Relaxed structures: AuTl on amorphous SiO2

The learned potential PET-MAD made the oxide and the electrode by melting and quenching. DFT then relaxed the atoms toward forces of 0.1 eV/Å.

A periodic stack of oxide and electrode (Au27O68Si34Tl26), relaxed in r2SCAN:
155
Lattice="10.5 0 0 0 10.5 0 0 0 26.3649" pbc="T T T"
Si 4.629 1.152 0.027
Si 1.486 7.393 0.112
O 1.006 5.845 0.247
O 5.769 7.756 0.187
O 3.192 1.8 0.332
Si 4.303 8.507 0.339
O 8.249 8.921 0.332
O 7.536 3.276 0.561
Si 2.008 2.628 1.048
Si 7.154 7.988 1.044
O 5.692 1.472 1.194
O 1.078 8.367 1.347
O 7.962 6.656 1.572
Si 7.045 2.184 1.728
O 0.997 1.679 1.871
O 3.949 8.657 1.901
O 8.144 1.029 2.098
O 2.667 3.695 2.088
O 6.621 8.733 2.366
Si 0.811 8.938 2.865
O 9.733 9.44 2.867
Si 5.118 8.835 2.967
Si 8.261 6.271 3.114
O 6.65 2.856 3.166
Si 8.813 0.215 3.366
Si 0.97 1.293 3.446
O 1.594 10.268 3.431
O 9.457 5.197 3.575
Si 2.773 3.689 3.714
O 5.087 10.282 3.657
O 6.884 5.763 3.808
O 1.391 7.712 3.778
O 9.944 1.217 4.013
O 4.893 7.619 3.97
O 1.792 2.468 4.228
O 4.26 3.301 4.192
O 2.428 5.192 4.242
O 8.886 7.382 4.194
Si 5.774 2.878 4.545
O 7.65 10.334 4.47
Si 1.958 6.631 4.855
Si 6.072 10.432 4.949
Si 9.593 6.105 4.997
O 5.83 1.474 5.389
Si 6.861 5.492 5.425
O 6.37 3.965 5.593
Si 4.808 7.697 5.577
O 0.551 6.263 5.666
O 3.189 7.279 5.756
O 5.494 9.197 5.919
O 8.399 5.621 6.022
O 5.819 6.534 6.123
Tl 8.269 1.663 7.802
Tl 1.812 10.053 7.795
Tl 1.773 2.675 8.058
Tl 9.492 8.921 8.297
Tl 4.536 4.593 8.402
Tl 3.794 7.68 8.845
Tl 4.884 1.405 8.945
Tl 9.702 4.437 8.924
Au 7.069 9.9 9.342
Tl 6.973 6.918 9.777
Au 6.92 3.813 10.009
Au 0.183 6.981 10.029
Au 0.194 0.949 10.066
Au 2.159 4.777 10.153
Au 2.482 9.89 10.666
Au 8.137 1.497 11.052
Au 2.587 2.181 11.057
Au 2.608 7.297 11.489
Tl 5.226 9.481 11.535
Au 5.367 2.053 11.689
Au 8.69 5.441 11.697
Tl 9.269 8.919 11.736
Au 10.23 3.077 11.842
Tl 4.787 5.154 11.884
Au 0.908 5.405 12.598
Au 6.897 7.36 12.781
Tl 0.612 0.418 13.326
Au 3.791 0.785 13.707
Au 2.179 3.023 13.733
Tl 7.381 1.147 13.88
Tl 2.882 8.559 14.047
Au 5.126 3.3 14.295
Au 3.144 5.572 14.283
Tl 7.39 5.025 14.464
Au 5.627 9.204 14.47
Tl 10.237 6.808 14.736
Au 8.457 9.034 14.733
Tl 9.93 3.193 14.826
Au 5.301 1.1 16.13
Au 0.963 9.266 16.25
Au 6.723 7.277 16.255
Au 9.515 0.724 16.385
Au 1.639 4.373 16.373
Tl 2.435 1.511 16.504
Au 2.638 7.122 16.652
Tl 4.72 5.095 16.851
Au 9.351 5.171 17.094
Tl 7.359 2.671 17.259
Tl 4.782 9.14 17.535
Tl 8.968 8.598 17.681
Tl 10.46 2.814 18.515
Tl 0.862 6.385 18.825
Tl 7.227 5.897 18.9
O 2.54 9.639 20.15
O 2.579 1.984 20.316
O 3.861 4.481 20.328
O 7.082 0.349 20.434
O 4.244 7.233 20.485
O 9.184 9.055 20.636
O 5.051 2.204 20.881
Si 3.74 8.758 20.867
Si 2.185 0.541 20.959
Si 3.642 3.015 21.029
O 4.836 9.979 20.954
O 0.575 0.512 21.117
Si 5.738 0.805 21.254
Si 4.157 5.787 21.291
Si 7.836 9.718 21.325
Si 10.115 9.886 21.733
O 6.778 8.655 21.958
O 5.458 5.314 22.227
O 2.882 5.852 22.313
O 8.775 0.015 22.442
O 2.943 0.538 22.424
O 3.182 8.487 22.376
O 3.104 3.307 22.554
O 6.297 1.028 22.773
O 0.409 8.955 22.773
Si 2.815 4.669 23.431
Si 3.345 9.752 23.363
Si 6.175 8.534 23.485
O 4.929 9.587 23.785
Si 5.527 5.531 23.884
O 5.52 7.141 23.892
O 1.39 4.726 24.201
Si 6.641 1.523 24.272
O 7.633 2.801 24.271
O 7.563 8.672 24.295
O 4.111 4.904 24.426
Si 0.67 9.185 24.356
O 2.181 9.805 24.509
O 6.763 5.049 24.858
O 5.214 1.79 25.011
O 9.912 10.019 24.965
O 0.677 7.79 25.131
O 7.44 0.502 25.247
Si 8.35 9.682 25.277
Si 7.858 3.931 25.424
O 9.403 4.517 25.408
Si 0.541 4.633 25.607
O 3.086 7.602 26.131
O 4.442 10.049 26.232
O 1.077 3.286 26.289

A periodic stack of oxide and electrode (Au27O68Si34Tl26), relaxed in r2SCAN:
155
Lattice="10.5 0 0 0 10.5 0 0 0 27.225" pbc="T T T"
O 1.442 6.44 0.092
O 3.632 0.564 0.235
O 2.692 4.116 0.716
O 5.271 9.083 0.957
Si 6.677 8.309 1.097
O 10.024 8.085 1.164
Si 0.506 6.815 1.369
Si 4.238 10.22 1.444
O 7.815 9.389 1.464
O 10.173 5.439 1.61
O 1.689 1.86 2.011
O 10.049 0.118 2.056
Si 2.446 3.319 2.131
Si 9.283 9.192 2.107
O 2.978 9.407 2.065
O 6.52 7.147 2.253
O 4.987 0.812 2.382
O 9.898 2.837 2.5
O 1.417 7.286 2.639
Si 0.247 1.44 2.688
Si 10.384 4.362 2.809
O 3.818 3.066 2.943
O 3.958 7.073 2.948
Si 2.723 8.135 3.033
O 1.492 4.253 3.055
Si 5.444 7.462 3.419
Si 4.562 1.782 3.595
O 9.043 8.593 3.606
O 5.554 9.097 3.74
O 9.688 5.09 4.038
O 0.497 0.986 4.243
O 5.814 2.392 4.439
O 2.631 8.795 4.51
O 3.638 0.897 4.588
O 8.547 2.406 4.702
O 7.288 4.66 5.03
O 5.712 7.125 5.013
Si 7.08 3.024 5.169
Si 8.823 8.483 5.214
Si 8.793 5.285 5.349
Si 5.825 8.767 5.34
Si 3.206 10.049 5.381
Si 0.368 0.335 5.728
O 8.852 6.896 5.669
O 7.367 9.085 5.725
O 9.969 9.473 5.817
O 4.586 9.487 6.135
O 1.888 10.498 6.247
Si 9.057 2.628 6.277
O 9.483 4.226 6.441
O 10.157 1.509 6.658
Tl 2.313 4.459 6.683
O 7.451 2.591 6.755
Tl 5.321 5.022 7.585
Tl 1.225 7.156 7.965
Tl 2.542 1.891 8.607
Tl 8.139 10.15 9.058
Tl 4.739 7.641 9.171
Au 0.776 9.649 9.285
Tl 7.835 5.495 9.372
Au 3.062 5.074 9.476
Tl 10.184 3.421 9.893
Au 9.528 7.723 9.929
Au 3.378 9.954 10.04
Tl 5.444 2.641 10.118
Au 0.839 5.917 10.888
Au 0.972 1.101 11.144
Au 7.835 1.242 11.444
Au 7.591 7.677 11.796
Au 7.607 4.059 11.859
Tl 5.702 9.874 11.948
Tl 2.698 7.846 12.034
Au 3.548 1.377 12.139
Tl 5.327 5.896 12.183
Tl 2.481 4.04 12.256
Tl 9.626 9.641 12.825
Au 9.786 2.639 12.851
Tl 9.603 5.967 13.316
Au 5.258 3.201 13.389
Au 1.361 0.991 13.969
Au 7.192 1.331 14.234
Au 6.38 7.852 14.236
Au 1.899 8.904 14.559
Au 1.645 6.184 14.846
Tl 4.282 0.508 14.899
Au 1.117 3.558 14.905
Tl 7.412 4.21 14.954
Tl 3.853 4.431 15.557
Au 8.143 9.715 15.593
Au 9.787 1.575 15.705
Au 10.07 7.845 15.723
Au 4.261 8.205 15.999
Au 6.008 6.205 16.475
Au 7.459 1.975 17.108
Au 4.603 1.92 17.328
Tl 9.7 4.376 17.264
Au 2.353 9.688 17.283
Tl 1.768 2.002 17.517
Au 6.105 9.943 17.567
Tl 1.752 6.772 17.729
Tl 8.005 7.518 17.965
Tl 10.117 9.96 18.006
Tl 5.957 4.171 18.512
Tl 4.307 8.603 19.275
Tl 7.606 0.686 19.688
O 0.188 3.49 20.075
O 2.495 2.489 20.932
O 4.938 1.202 21.108
O 6.079 6.002 21.092
O 0.395 0.906 21.241
Si 0.899 2.446 21.169
Si 10.177 4.464 21.326
O 8.565 4.591 21.256
O 0.106 8.631 21.273
Si 3.933 2.427 21.629
O 0.262 5.965 21.598
O 4.669 3.843 21.657
Si 7.546 5.733 21.813
O 8.423 7.088 21.882
Si 10.03 7.334 22.083
Si 0.246 10.044 22.11
Si 5.316 5.162 22.315
O 0.373 3.42 22.403
Si 4.893 0.542 22.622
O 4.187 9.591 22.74
O 9.367 10.055 23.001
O 3.833 1.732 23.122
O 6.766 5.049 23.118
O 1.561 9.895 23.051
O 4.172 5.812 23.22
O 6.277 0.627 23.447
O 10.175 7.711 23.686
Si 2.909 9.353 23.747
O 2.806 7.795 24.164
Si 9.221 8.945 24.211
O 7.773 8.248 24.433
O 10.448 1.859 24.53
Si 3.864 6.635 24.582
O 5.26 7.345 25.017
Si 6.396 0.749 25.077
O 3.238 10.192 25.073
O 7.87 1.324 25.467
Si 6.537 8.213 25.483
O 9.628 9.868 25.504
Si 9.472 1.009 25.579
O 5.104 1.595 25.594
O 3.24 5.614 25.691
O 6.17 9.773 25.693
O 2.397 2.059 25.756
Si 0.847 2.507 25.777
Si 3.604 1.007 25.93
O 0.966 4.123 25.984
Si 2.096 5.064 26.73
O 10.309 1.71 26.838
O 7.013 7.609 26.907

A periodic stack of oxide and electrode (Au27O68Si34Tl26), relaxed in r2SCAN:
155
Lattice="10.5 0 0 0 10.5 0 0 0 27.6152" pbc="T T T"
Si 2.594 5.76 0.164
O 0.31 2.471 0.472
Si 1.299 9.958 0.46
O 1.039 5.906 0.637
Si 0.008 7.165 0.671
O 0.835 8.511 0.954
O 3.465 4.953 1.288
Si 3.586 3.323 1.438
O 5.935 8.774 1.358
O 1.375 0.439 1.734
O 9.385 7.09 1.821
Si 0.915 1.985 1.913
O 4.891 2.676 2.119
O 2.24 2.852 2.216
O 6.663 0.651 2.458
Si 6.457 9.536 2.685
Si 5.892 1.932 3.135
O 10.279 2.094 3.067
O 7.882 8.856 3.184
Si 9.031 7.676 3.284
O 6.855 3.098 3.728
O 5.187 9.379 3.71
O 8.379 6.43 4.085
O 10.45 7.998 4.065
O 2.743 0.449 4.394
O 5.135 1.283 4.426
O 3.976 4.32 4.421
O 10.015 4.272 4.461
Si 10.026 2.65 4.577
Si 4.286 10.393 4.626
O 1.897 6.099 4.803
Si 9.126 5.449 5.139
Si 3.45 5.723 5.214
O 4.342 6.999 5.162
O 8.601 2.277 5.34
Si 7.266 3.28 5.298
Si 0.822 7.235 5.264
O 0.784 2.101 5.431
Si 2.149 1.284 5.697
O 7.865 4.704 5.838
Si 4.267 3.562 5.864
O 10.122 6.377 6.037
O 5.856 3.191 6.134
O 4.127 9.659 6.072
O 3.317 2.301 6.184
Tl 6.222 7.66 6.195
O 1.612 8.298 6.171
O 3.672 4.872 6.685
O 1.917 0.225 6.896
Si 2.72 9.264 6.972
Tl 7.968 9.384 8.644
Tl 5.599 1.175 8.654
Tl 10.292 1.023 8.94
Tl 5.714 5.827 9.041
Tl 2.233 3.843 9.281
Tl 10.229 6.715 9.378
Tl 3.634 8.177 9.374
Tl 7.777 3.484 9.472
Au 1.111 9.344 10.383
Au 5.708 9.602 10.747
Au 4.975 3.49 10.799
Au 7.463 7.491 10.832
Tl 3.249 0.91 10.885
Au 7.905 0.999 11.038
Au 3.518 5.891 11.269
Au 9.952 2.848 11.435
Au 8.8 5.37 11.798
Au 1.015 5.038 11.879
Tl 9.34 9.192 12.273
Au 6.098 5.554 12.401
Au 5.623 1.411 12.539
Au 1.738 7.656 12.486
Au 4.671 7.986 12.783
Tl 1.171 1.378 13.134
Tl 3.525 3.584 13.428
Tl 7.923 3.467 13.835
Au 7.965 0.569 14.019
Au 0.751 9.38 14.441
Au 5.434 9.943 14.504
Tl 9.856 6.305 14.631
Tl 6.893 7.486 14.983
Au 5.61 4.965 15.149
Tl 3.111 6.999 15.081
Au 5.579 2.145 15.225
Au 10.078 1.678 15.506
Au 2.965 10.068 15.86
Tl 1.314 3.897 15.969
Tl 8.951 9.385 16.307
Au 8.771 4.089 16.616
Au 1.05 8.331 17.037
Au 5.067 8.958 17.294
Tl 7.502 1.471 17.357
Au 4.707 3.676 17.479
Au 4.491 1.06 17.723
Au 4.792 6.338 17.686
Tl 1.408 0.95 17.908
Au 1.919 5.874 18.009
Tl 9.56 6.571 18.266
Tl 7.03 4.607 19.009
Tl 7.106 8.759 19.216
Tl 3.002 8.46 19.34
Tl 3.135 3.947 19.848
O 7.607 1.765 20.478
O 10.062 0.194 21.044
O 9.936 2.873 20.977
Si 9.098 1.503 21.224
O 0.067 7.944 21.355
O 0.617 5.259 21.627
O 5.731 0.442 21.795
Si 6.825 1.635 21.952
Si 10.408 3.878 22.149
Si 10.308 9.408 22.053
Si 0.634 6.741 22.317
O 8.308 1.383 22.665
O 2.123 7.218 22.784
O 3.801 9.299 22.838
O 8.899 9.25 22.804
O 6.125 2.726 22.954
O 1.119 9.614 23.035
O 0.87 2.976 23.105
O 9.154 4.349 23.101
Si 5.084 10.229 23.124
Si 2.421 8.683 23.451
O 10.197 6.651 23.652
O 6.351 9.413 23.713
O 4.632 0.931 24.127
Si 7.934 9.36 24.074
Si 5.493 2.294 24.413
Si 9.592 5.308 24.355
Si 0.818 3.062 24.727
O 8.114 8.024 24.905
O 8.369 0.094 25.004
O 4.633 3.486 25.068
O 0.336 4.571 25.096
O 2.626 8.506 25.051
O 2.244 2.65 25.309
O 10.272 2.074 25.427
O 8.406 5.588 25.417
O 6.572 1.904 25.543
Si 3.378 3.468 26.093
Si 8.317 7.052 26.137
Si 7.541 0.801 26.193
O 2.824 4.952 26.389
O 4.916 8.648 26.411
Si 3.32 8.544 26.522
Si 10.105 1.559 26.944
O 9.737 7.272 26.872
O 0.212 0.06 27.039
O 6.872 10.109 27.024
O 7.093 7.354 27.147
O 8.521 1.553 27.222
O 2.728 9.816 27.33
O 3.09 7.244 27.444
Si 6.201 8.699 27.386
O 3.659 2.753 27.516

A periodic stack of oxide and electrode (Au27O68Si34Tl26), relaxed in r2SCAN:
155
Lattice="10.5 0 0 0 10.5 0 0 0 26.6469" pbc="T T T"
Si 7.771 4.055 0.07
O 6.475 5.013 0.093
Si 4.973 5.455 0.492
O 0.391 2.791 0.561
O 9.099 4.784 0.628
O 8.804 9.326 0.813
O 2.945 2.193 0.903
O 7.579 2.743 0.993
O 1.122 5.252 1.161
Si 10.429 4.162 1.302
O 4.931 6.881 1.262
Si 3.835 8.077 1.275
O 4.348 4.348 1.472
O 2.404 7.491 1.718
O 5.317 1.918 1.866
Si 3.996 2.845 1.931
O 10.266 7.383 1.871
Si 1.152 6.578 2.102
Si 9.565 8.809 2.141
Si 6.813 2.294 2.344
O 4.254 9.229 2.298
O 0.226 9.799 2.645
O 10.187 3.964 2.901
O 7.668 1.13 3.093
O 8.425 8.765 3.281
O 3.356 2.941 3.405
O 6.647 3.509 3.432
O 1.156 1.505 3.519
O 7.706 6.227 3.544
O 1.184 6.019 3.635
Si 4.739 9.351 3.826
Si 0.516 0.105 4.022
O 5.96 8.308 4.037
O 5.135 0.405 4.07
Si 7.454 7.775 4.066
Si 0.372 4.713 4.184
Si 2.196 2.392 4.39
Si 8.198 1.012 4.647
O 9.607 0.329 4.781
O 3.625 9.051 4.931
Si 6.878 3.357 5.036
O 1.369 3.694 4.956
Si 8.194 5.815 5.07
O 1.418 9.898 5.118
O 8.271 2.538 5.219
O 9.688 5.22 5.182
O 2.801 1.449 5.541
O 7.119 0.262 5.621
Si 5.568 0.832 5.59
O 7.977 7.362 5.601
O 5.684 2.472 5.687
O 7.103 4.8 5.725
Si 2.918 10.267 5.881
O 4.555 0.14 6.611
Tl 4.874 7.393 7.655
Tl 1.917 9.574 8.15
Tl 9.854 7.452 8.3
Tl 2.476 4.745 8.391
Tl 10.233 2.433 8.656
Tl 7.341 -0.001 8.809
Tl 4.939 2.435 8.807
Tl 7.586 4.953 9.105
Au 10.145 10.149 9.632
Au 2.251 1.313 9.898
Au 2.401 7.424 9.935
Au 6.842 7.773 9.874
Au 0.431 5.492 10.357
Tl 4.375 9.537 10.388
Tl 4.846 5.868 10.954
Au 3.741 3.228 11.41
Au 8.559 0.991 11.485
Au 6.415 2.855 11.514
Au 8.942 3.752 11.504
Au 8.715 6.603 11.606
Au 1.075 3.167 11.741
Tl 0.522 9.216 12.08
Au 7.549 8.973 12.286
Au 5.543 0.324 12.584
Au 2.779 0.813 12.609
Au 2.354 7.138 12.694
Au 4.136 5.251 13.589
Tl 0.256 5.237 13.787
Tl 5.134 8.099 13.894
Au 4.687 2.505 14.118
Tl 0.551 1.657 14.248
Tl 7.646 3.726 14.172
Au 8.471 6.892 14.452
Au 9.05 9.801 14.55
Au 0.576 7.922 14.858
Au 6.793 0.866 14.964
Au 2.351 3.835 15.142
Tl 2.625 9.968 15.182
Au 6.979 8.51 16.096
Au 9.019 1.696 16.29
Tl 2.594 6.592 16.328
Tl 5.17 4.361 16.388
Au 3.386 1.864 16.785
Au 4.951 10.082 16.877
Tl 0.275 3.971 17.254
Tl 8.411 6.142 17.276
Tl 10.247 9.145 17.332
Au 0.771 1.227 17.724
Tl 6.775 1.511 17.979
Tl 4.972 7.447 18.357
Tl 2.708 10.136 18.873
Tl 7.73 8.923 19.01
O 5.258 4.053 19.56
O 7.842 3.3 20.509
Tl 5.323 10.256 20.511
O 2.972 2.312 20.579
O 0.166 3.365 20.627
Si 4.062 3.584 20.639
Si 6.421 4.087 20.782
O 2.76 4.613 20.822
O 9.401 1.135 21.101
Si 1.736 3.328 21.133
O 0.325 9.245 21.128
Si 9.235 2.754 21.213
O 6.783 5.607 21.22
O 8.961 7.091 21.355
O 5.266 3.443 21.801
Si 10.119 -0.001 21.992
Si 9.975 8.149 22.04
Si 7.706 6.482 22.221
O 1.579 3.05 22.718
O 9.132 9.408 22.738
O 8.992 3.075 22.771
O 6.963 7.752 22.893
O 0.564 0.653 23.132
O 0.346 7.327 23.122
O 8.259 5.536 23.398
O 2.549 5.206 23.592
Si 8.96 4.186 23.942
Si 1.527 4.026 23.992
O 3.564 7.509 24.08
O 5.228 9.518 24.076
Si 6.597 8.582 24.236
O 0.004 4.492 24.298
O 1.409 9.175 24.623
Si 0.78 0.155 24.675
Si 0.646 7.748 24.673
Si 2.968 6.189 24.784
Si 4.468 8.426 25.044
O 7.659 9.455 25.025
O 8.104 3.629 25.181
O 5.872 7.581 25.311
O 9.867 0.124 25.442
O 2.139 3.488 25.37
O 1.559 6.678 25.448
O 9.75 7.946 25.452
O 1.737 1.043 25.578
O 3.997 5.574 25.844
Si 9.007 9.333 25.872
O 3.747 8.763 26.44
Si 1.784 2.375 26.48

A periodic stack of oxide and electrode (Au27O68Si34Tl26), relaxed in r2SCAN:
155
Lattice="10.5 0 0 0 10.5 0 0 0 27.2801" pbc="T T T"
O 5.255 4.176 0.072
Si 0.286 5.836 0.251
O 0.915 1.549 0.443
Si 10.479 2.892 0.611
O 4.151 7.795 0.676
O 6.918 9.369 0.729
O 0.515 4.375 0.933
O 0.445 9.483 0.95
O 10.326 6.928 1.365
Si 5.171 4.891 1.504
O 6.413 6.006 1.639
O 3.682 5.493 1.74
O 9.401 2.646 1.812
Si 3.508 7.108 1.978
Si 0.535 8.248 2.004
Si 7.046 9.871 2.227
O 5.903 0.569 2.277
O 2.052 7.742 2.277
O 8.533 10.447 2.528
O 5.768 4.081 2.832
Si 6.907 5.289 3.05
O 8.436 4.78 3.091
Si 9.207 3.365 3.253
O 4.399 7.402 3.267
O 6.786 8.673 3.306
O 10.333 8.794 3.383
Si 5.106 0.806 3.638
Si 9.606 10.22 3.737
O 0.309 0.835 3.915
O 3.725 1.602 3.961
O 0.168 3.456 4
Si 5.737 7.685 4.1
O 8.308 2.457 4.24
O 4.732 9.823 4.178
O 6.602 6.302 4.269
O 6.155 1.381 4.715
Si 0.502 2.141 4.908
O 8.704 10.468 5.101
Si 3.288 1.433 5.555
Si 8.497 1.538 5.581
O 1.921 2.235 5.655
O 5.151 7.976 5.651
Si 4.599 9.502 5.779
O 3.189 10.344 6.033
O 9.945 2.011 6.14
Tl 3.701 5.171 6.21
Si 5.917 1.339 6.323
O 4.474 2.097 6.509
O 5.676 10.284 6.726
O 7.395 1.816 6.769
Tl 8.643 8.055 7.414
Tl 1.179 7.349 7.469
Tl 6.63 5.582 7.705
Tl 0.668 3.903 8.564
Au 3.055 5.53 8.902
Au 9.172 5.831 9.261
Tl 2.054 0.421 9.464
Tl 8.463 0.264 9.588
Tl 4.541 3.222 9.989
Au 2.549 7.997 10.065
Au 7.458 8 10.189
Au 10.335 8.345 10.167
Au 5.438 6.02 10.285
Au 10.236 2.274 10.607
Au 4.983 9.016 10.755
Tl 7.747 4.151 11.21
Au 3.086 5.549 11.772
Tl 0.095 5.931 11.945
Au 4.689 1.325 12.031
Au 10.459 0.004 12.148
Au 2.648 9.695 12.205
Au 7.026 10.334 12.171
Tl 1.782 3.148 12.481
Au 8.785 8.229 12.692
Au 8.742 2.023 13.041
Tl 5.32 7.038 13.068
Tl 5.337 3.652 13.724
Au 4.9 9.675 14.062
Au 2.844 1.13 14.164
Au 0.521 8.811 14.217
Tl 7.929 5.846 14.303
Tl 2.251 6.569 14.323
Au 10.157 4.06 14.362
Tl 6.976 1.135 15.006
Tl 0.011 0.999 15.552
Tl 8.13 8.864 15.61
Au 1.995 3.183 15.789
Au 3.947 5.027 15.933
Au 2.673 9.298 15.888
Au 10.29 6.474 16.006
Au 5.037 7.606 16.153
Au 5.194 10.316 16.934
Au 5.233 2.67 16.953
Tl 8.484 3.407 16.994
Au 6.422 5.395 17.085
Tl 2.619 1.17 17.82
Tl 2.012 5.995 17.887
Tl 0.476 8.899 17.886
Tl 8.465 6.839 18.308
Tl 4.322 8.398 18.919
Tl 6.765 1.071 18.988
Tl 4.415 4.366 19.15
O 8.376 4.007 20.123
O 0.311 2.612 20.499
O 0.253 5.332 20.458
Si 9.917 3.945 20.759
O 1.491 0.185 21.433
O 1.516 7.819 21.485
Si 0.594 1.548 21.723
Si 7.775 4.341 21.658
Si 0.949 6.255 21.663
O 7.662 5.953 21.798
O 8.612 8.396 21.797
O 9.601 0.826 21.916
O 6.443 3.626 22.22
O 2.082 5.202 22.192
O 9.247 3.894 22.295
Si 1.389 9.27 22.291
Si 9.081 9.846 22.451
Si 8.674 6.955 22.588
O 10.211 6.456 22.667
O 1.372 2.58 22.819
O 3.88 3.379 23.059
O 10.473 9.328 23.13
Si 2.33 3.907 23.171
O 7.688 10.171 23.182
Si 5.444 3.098 23.414
O 2.448 9.458 23.499
O 5.786 1.511 23.654
O 8.23 6.848 24.138
Si 7.079 0.715 24.228
O 8.283 1.764 24.57
O 2.085 4.657 24.635
O 5.782 3.853 24.792
O 1.553 7.44 24.791
Si 2.013 9.014 25.003
Si 2.279 6.093 25.399
O 3.855 6.458 25.574
O 6.817 10.377 25.59
Si 8.386 6.545 25.716
O 0.978 10.038 25.758
O 3.358 9.048 25.886
O 5.811 8.063 25.963
Si 8.613 1.986 26.134
Si 6.441 4.054 26.247
O 7.298 5.424 26.169
O 9.782 5.926 26.266
O 8.305 8.057 26.326
O 9.792 3.045 26.421
Si 4.292 7.819 26.356
Si 7.007 9.015 26.461
O 7.274 2.721 26.715
O 9.222 0.578 26.771
O 1.758 6.102 26.932
Si 0.286 0.141 27.113

A periodic stack of oxide and electrode (Au27O68Si34Tl26), relaxed in r2SCAN:
155
Lattice="10.5 0 0 0 10.5 0 0 0 25.1656" pbc="T T T"
Si 6.049 9.67 0.001
Si 5.942 4.445 0.315
Si 3.191 5.583 0.449
O 8.327 2.241 0.49
O 2.325 4.251 0.84
O 4.706 5.279 0.874
Si 10.193 6.747 0.931
O 4.729 9.443 0.921
Si 3.381 10.383 0.937
O 10.455 5.153 1.034
O 8.576 6.93 0.988
O 7.32 9.622 0.984
O 0.267 2.484 1.311
O 2.758 6.893 1.263
O 2.098 9.463 1.268
O 7.126 4.633 1.413
Si 0.908 3.973 1.57
Si 9.269 1.999 1.781
Si 7.746 5.991 2.013
O 3.474 1.043 2.076
O 0.452 7.593 2.11
Si 2.01 8.067 2.059
O 9.127 0.442 2.316
Si 7.632 10.243 2.439
O 6.678 1.022 2.677
O 6.547 6.832 2.691
O 8.774 2.99 2.96
O 8.882 5.715 3.124
O 1 4.038 3.189
O 4.97 2.88 3.394
Si 3.782 1.706 3.534
O 2.78 8.398 3.47
O 7.265 9.166 3.623
O 2.787 5.901 3.921
Si 6.08 1.782 3.97
Si 6.644 7.702 4.048
O 2.399 2.108 4.273
O 4.822 0.814 4.497
Si 1.198 3.168 4.545
Si 3.469 7.317 4.477
Si 8.76 3.008 4.579
O 5.084 7.622 4.63
Si 9.01 5.949 4.705
O 7.343 2.215 4.924
O 10.275 2.439 4.942
O 0.067 6.359 5.041
O 7.793 7.025 5.044
Si 1.65 5.881 5.165
O 8.663 4.466 5.292
O 1.58 4.319 5.649
O 2.553 7.115 5.88
Tl 9.86 9.931 5.855
Tl 5.861 5.843 7.519
Tl 3.971 2.965 7.576
Tl 3.988 9.428 7.616
Tl 1.628 0.998 7.77
Au 9.394 0.788 8.309
Tl 7.419 2.875 8.356
Tl 0.52 8.305 8.466
Tl 7.355 9.203 8.886
Tl 2.68 5.412 8.981
Tl 9.093 5.489 9.075
Au 4.844 7.657 9.736
Au 4.911 2.453 10.333
Au 2.079 2.667 10.269
Au 4.962 10.299 10.393
Au 2.14 10.351 10.439
Au 5.353 5.057 10.529
Au 9.759 2.679 10.62
Au 7.386 1.192 10.816
Au 2.174 7.554 10.858
Au 9.796 10.329 10.9
Au 0.694 4.989 11.12
Au 7.276 7.065 11.086
Au 9.899 7.492 11.06
Tl 7.683 4.329 12.23
Au 4.56 7.148 12.445
Tl 3.378 4.222 12.695
Au 1.776 1.36 12.846
Au 3.534 9.743 12.828
Au 0.609 9.061 13.041
Tl 6.646 9.321 12.984
Tl 5.532 1.96 13.299
Au 1.709 6.439 13.481
Au 9.017 0.421 13.564
Tl 10.43 3.299 13.627
Au 6.942 6.598 14.009
Au 7.992 2.523 14.996
Tl 9.385 7.627 14.961
Au 4.124 6.21 15.061
Au 6.011 4.348 15.241
Au 2.644 8.451 15.225
Au 4.631 0.023 15.305
Tl 0.78 0.143 15.464
Tl 2.818 2.499 15.482
Au 0.622 5.102 15.695
Tl 5.924 7.899 16.537
Tl 8.234 10.458 16.524
Tl 8.343 5.207 17.025
Tl 5.673 2.173 17.06
Tl 10.398 2.726 17.231
Tl 0.838 7.56 17.397
Tl 3.111 5.144 17.589
Tl 3.455 9.466 17.905
O 6.867 9.495 19.447
O 8.754 0.842 19.715
O 1.162 1.13 19.855
O 5.99 6.633 19.857
O 3.778 1.872 20.111
O 6.338 1.664 20.213
Si 7.302 0.361 20.305
Si 6.37 8.16 20.298
O 0.757 5.022 20.365
Si 10.135 1.212 20.481
O 5.184 4.105 20.549
Si 5.094 2.498 20.84
Si 2.423 1.442 20.876
O 9.966 2.73 21.099
Si 5.83 5.507 21.086
O 5.341 8.861 21.403
Si 0.687 3.749 21.451
O 7.528 7.947 21.481
O 10.221 0.054 21.588
Si 0.988 6.07 21.633
O 2.48 6.653 21.593
O 1.967 2.787 21.675
O 7.277 5.053 21.697
O 2.757 0.233 21.902
O 7.307 10.469 21.91
O 0.018 7.312 21.977
O 4.928 6.279 22.207
Si 6.683 9.028 22.395
O 4.909 2.255 22.454
O 0.722 4.823 22.7
Si 3.539 6.902 22.792
O 7.297 2.251 23.243
Si 7.852 5.118 23.217
Si 10.146 10.35 23.163
O 3.37 8.474 23.265
Si 2.637 9.938 23.311
Si 9.724 7.561 23.376
O 8.526 6.53 23.475
O 9.159 9.093 23.483
O 8.946 3.984 23.684
O 1.069 9.8 23.659
O 9.753 1.294 23.778
Si 5.802 2.018 23.783
O 6.357 8.658 23.928
O 3.143 5.953 24.046
Si 8.65 2.438 24.081
O 6.528 5.074 24.128
O 5.811 0.543 24.383
O 3.189 0.358 24.554
O 0.194 7.288 24.656
O 5.446 2.963 25.056
